Relaxed structures from a DFT study of these cases, among others:
- gaseous GaH2F
- a top Ga atom (originally bonded to 3 F and 2 O) carrying 1 H (the surface has 1 F fewer) on fluorinated β-Ga2O3(010), with 11.6 F per nm²
- the reaction Ga* + 3 F* + 2 H2(g) → Ga vacancy + GaH2F(g) + 2 HF(g) at a top Ga atom (originally bonded to 3 F and 2 O) on fluorinated β-Ga2O3(010), with 11.6 F per nm²
- the reaction Ga* + 3 F* → Ga vacancy + GaF3(g) at a top Ga atom (originally bonded to 3 F and 2 O) on fluorinated β-Ga2O3(010), with 11.6 F per nm²
- the vacancy left by removing a top Ga atom (originally bonded to 3 F and 2 O) and 3 F on fluorinated β-Ga2O3(010), with 11.6 F per nm²
- the reaction GaH2* + F* → Ga vacancy + GaH2F(g) at a top Ga atom (originally bonded to 3 F and 2 O) on fluorinated β-Ga2O3(010), with 11.6 F per nm²
- the reaction GaH* + F* + H2(g) → GaH2* + HF(g) at a top Ga atom (originally bonded to 3 F and 2 O) on fluorinated β-Ga2O3(010), with 11.6 F per nm²
- a top Ga atom (originally bonded to 3 F and 2 O) carrying 2 H (the surface has 2 F fewer) on fluorinated β-Ga2O3(010), with 11.6 F per nm²

They can include metastable forms and reference structures, such as a clean host or a free molecule. Learned potentials proposed many of the starting structures, and made any amorphous part.

A slab (30 F, 48 Ga, 2 H and 56 O atoms), relaxed in r2SCAN+rVV10 with the first 48 atoms held:
136
Lattice="11.595 0 0 -2.9132 11.8541 0 0 0 30" pbc="T T F"
F 0.421 1.846 6.002
F 6.207 1.847 6.006
F 2.45 10.017 6.001
F 8.243 10.016 6
F 1.438 5.93 6.186
F 7.235 5.929 6.186
F 4.337 5.929 6.371
F 10.134 5.93 6.371
Ga 0.072 5.023 7.224
Ga 5.868 5.022 7.224
Ga 2.802 6.839 7.224
Ga 8.6 6.838 7.224
F 1.545 0.019 7.572
F 7.342 0.02 7.572
Ga 1.18 1.976 7.566
Ga 6.975 1.976 7.567
O 1.456 3.825 7.609
F 4.438 3.794 7.647
O 7.253 3.825 7.608
F 10.237 3.793 7.646
O 1.418 8.035 7.608
O 7.216 8.034 7.609
F -1.565 8.067 7.646
F 4.232 8.066 7.645
Ga 1.692 9.885 7.566
Ga 7.489 9.884 7.566
F 1.327 11.842 7.574
F 7.126 11.844 7.573
O 0.003 5.939 8.832
O 2.871 5.923 8.832
O 5.801 5.938 8.832
O 8.669 5.922 8.832
O 2.711 2.022 8.922
O 8.508 2.022 8.923
Ga 2.882 4.02 8.894
Ga 8.68 4.019 8.893
Ga -0.009 7.841 8.893
Ga 5.79 7.84 8.894
O 0.161 9.838 8.921
O 5.959 9.839 8.92
Ga 4.268 1.071 9.055
Ga 10.066 1.071 9.054
O 0.104 1.823 9.086
O 5.9 1.823 9.087
O 2.77 10.037 9.085
O 8.567 10.038 9.085
Ga -1.396 10.79 9.053
Ga 4.402 10.79 9.053
Ga -0.042 4.856 10.328
Ga 5.757 4.854 10.326
Ga 2.916 7.006 10.329
Ga 8.711 7.001 10.331
O 4.152 3.975 10.375
O 9.95 3.968 10.38
O -1.279 7.887 10.383
O 4.518 7.896 10.378
O 1.532 3.855 10.469
O 7.329 3.853 10.475
O 1.34 8.007 10.473
O 7.141 8.011 10.472
O 4.261 0.053 10.582
O 10.062 0.06 10.584
Ga 1.337 1.862 10.563
Ga 7.137 1.86 10.571
Ga 1.536 9.999 10.562
Ga 7.333 10.002 10.562
O -1.392 11.802 10.58
O 4.409 11.802 10.58
Ga 2.974 4.071 11.891
Ga 8.769 4.059 11.9
O 0.05 5.866 11.881
O 5.859 5.884 11.866
O 2.823 5.992 11.879
O 8.623 5.984 11.882
Ga -0.096 7.784 11.899
Ga 5.699 7.798 11.895
O 2.779 2.078 11.972
O 8.563 2.082 11.997
O 0.098 9.777 11.99
O 5.895 9.783 11.991
Ga 4.344 1.069 12.128
Ga 10.144 1.096 12.116
O 5.955 1.943 12.08
O 0.172 1.951 12.09
O 2.71 9.902 12.082
O 8.504 9.905 12.083
Ga -1.479 10.773 12.11
Ga 4.318 10.78 12.113
O 4.232 4.073 13.352
O 10.008 4.056 13.382
Ga 0.039 4.832 13.404
Ga 5.838 4.876 13.398
Ga 2.843 7.003 13.415
Ga 8.644 7.016 13.405
O -1.33 7.798 13.385
O 4.466 7.784 13.384
O 1.606 3.901 13.518
O 7.378 3.907 13.544
O 1.286 7.954 13.533
O 7.085 7.961 13.528
O 4.325 0.041 13.641
O 10.12 0.053 13.628
Ga 1.458 1.862 13.562
Ga 7.14 1.864 13.619
Ga 1.451 10.001 13.562
Ga 7.255 10.001 13.565
O -1.447 11.81 13.621
O 4.364 11.804 13.634
H 5.749 1.989 14.748
O 2.837 2.096 14.843
F -0.03 2.061 14.878
O 8.539 2.107 14.907
Ga 3.121 3.94 14.862
Ga 8.875 3.964 14.879
F 0.102 5.936 14.869
F 2.799 5.891 14.883
F 8.588 5.919 14.878
F 5.907 5.954 14.883
Ga -0.198 7.893 14.883
Ga 5.596 7.894 14.882
O 5.921 9.749 14.901
O 0.125 9.754 14.91
F 2.926 9.781 14.875
F 8.733 9.802 14.873
Ga 10.008 1.071 15.195
Ga -1.32 10.82 15.195
Ga 4.473 10.79 15.201
Ga 4.358 1.089 15.252
F 4.137 4.021 16.286
F 9.776 4.047 16.369
F -1.064 7.785 16.391
F 4.688 7.814 16.37
F 10.135 0.027 16.558
H 4.466 0.347 16.568
F -1.435 11.813 16.595
F 4.176 11.796 16.569

A slab (30 F, 48 Ga, 2 H and 56 O atoms), relaxed in r2SCAN+rVV10 with the first 48 atoms held:
136
Lattice="11.595 0 0 -2.9132 11.8541 0 0 0 30" pbc="T T F"
F 0.421 1.846 6.002
F 6.207 1.847 6.006
F 2.45 10.017 6.001
F 8.243 10.016 6
F 1.438 5.93 6.186
F 7.235 5.929 6.186
F 4.337 5.929 6.371
F 10.134 5.93 6.371
Ga 0.072 5.023 7.224
Ga 5.868 5.022 7.224
Ga 2.802 6.839 7.224
Ga 8.6 6.838 7.224
F 1.545 0.019 7.572
F 7.342 0.02 7.572
Ga 1.18 1.976 7.566
Ga 6.975 1.976 7.567
O 1.456 3.825 7.609
F 4.438 3.794 7.647
O 7.253 3.825 7.608
F 10.237 3.793 7.646
O 1.418 8.035 7.608
O 7.216 8.034 7.609
F -1.565 8.067 7.646
F 4.232 8.066 7.645
Ga 1.692 9.885 7.566
Ga 7.489 9.884 7.566
F 1.327 11.842 7.574
F 7.126 11.844 7.573
O 0.003 5.939 8.832
O 2.871 5.923 8.832
O 5.801 5.938 8.832
O 8.669 5.922 8.832
O 2.711 2.022 8.922
O 8.508 2.022 8.923
Ga 2.882 4.02 8.894
Ga 8.68 4.019 8.893
Ga -0.009 7.841 8.893
Ga 5.79 7.84 8.894
O 0.161 9.838 8.921
O 5.959 9.839 8.92
Ga 4.268 1.071 9.055
Ga 10.066 1.071 9.054
O 0.104 1.823 9.086
O 5.9 1.823 9.087
O 2.77 10.037 9.085
O 8.567 10.038 9.085
Ga -1.396 10.79 9.053
Ga 4.402 10.79 9.053
Ga 5.759 4.841 10.315
Ga -0.04 4.855 10.325
Ga 2.91 7.004 10.331
Ga 8.71 7.01 10.317
O 4.146 3.974 10.378
O 9.958 3.97 10.372
O -1.283 7.903 10.368
O 4.51 7.896 10.38
O 7.328 3.848 10.466
O 1.534 3.855 10.473
O 1.349 8.032 10.489
O 7.131 8.003 10.458
Ga 7.325 9.996 10.542
O 10.064 0.048 10.582
O 4.26 0.072 10.613
Ga 1.334 1.865 10.561
Ga 7.134 1.86 10.587
Ga 1.54 10.022 10.576
O -1.392 11.805 10.58
O 4.41 11.796 10.578
O 8.634 5.974 11.842
Ga 8.783 4.046 11.898
Ga 2.978 4.075 11.898
O 0.093 5.906 11.851
O 5.839 5.857 11.864
O 2.832 6.004 11.891
Ga -0.113 7.811 11.881
Ga 5.695 7.766 11.887
O 2.764 2.078 11.993
O 8.576 2.084 11.972
O 0.085 9.791 11.999
O 5.89 9.76 11.979
O 8.525 9.859 12.046
Ga 10.12 1.077 12.125
O 5.959 1.931 12.087
O 0.141 1.955 12.068
O 2.685 9.956 12.144
Ga -1.494 10.791 12.113
Ga 4.321 10.783 12.106
Ga 4.343 1.085 12.189
O 4.246 4.047 13.367
O 10.053 4.133 13.362
Ga 5.874 4.815 13.377
Ga 0.075 4.904 13.388
Ga 2.838 7.029 13.417
Ga 8.662 6.956 13.383
O -1.307 7.738 13.376
O 4.461 7.81 13.392
Ga 1.389 1.912 13.542
O 1.619 3.937 13.497
O 7.466 3.944 13.508
O 7.084 7.879 13.469
Ga 7.271 9.902 13.497
O 1.321 8.028 13.613
Ga 1.383 10.033 13.594
O -1.524 11.843 13.621
O 4.402 11.813 13.62
O 7.198 11.809 13.597
O 4.255 0.068 13.742
Ga 7.104 1.902 13.71
F -0.105 2.116 14.811
H 5.943 2.107 14.768
O 8.713 2.108 14.824
F 8.769 9.603 14.796
O 2.739 2.133 14.863
Ga 3.128 3.957 14.866
Ga 8.973 3.955 14.871
F 2.829 5.909 14.876
F 5.897 5.893 14.878
F 8.616 5.93 14.895
F 0.146 5.968 14.879
Ga 5.616 7.811 14.87
Ga -0.228 7.927 14.899
O 6 9.645 14.884
O -0.019 9.793 14.873
F 2.976 10.041 15.148
Ga 4.64 10.799 15.119
Ga 10.034 0.906 15.196
Ga -1.526 10.878 15.205
Ga 3.929 0.881 15.453
F 8.425 11.757 16.074
F 5.61 11.852 16.268
F 2.377 0.006 16.379
F 3.98 4.038 16.389
F 9.702 4.099 16.449
F 4.76 7.775 16.394
F -0.996 7.776 16.457
H 4.938 0.721 16.568

A molecule (1 F, 1 Ga and 2 H atoms), relaxed in r2SCAN+rVV10:
4
pbc="F F F"
Ga 0.053 -0.049 -0.118
H 1.585 0 -0.15
H -1.018 -0.528 -1.105
F -0.62 0.578 1.372

A molecule (2 F, 2 Ga and 4 H atoms), relaxed in r2SCAN+rVV10:
8
pbc="F F F"
Ga 0.721 -0.869 0.961
H 2.228 -0.893 0.698
H -0.234 -1.517 1.967
F -0.146 -0.967 -0.766
Ga -0.721 0.869 -0.961
H -2.227 0.888 -0.692
H 0.227 1.521 -1.97
F 0.151 0.969 0.763
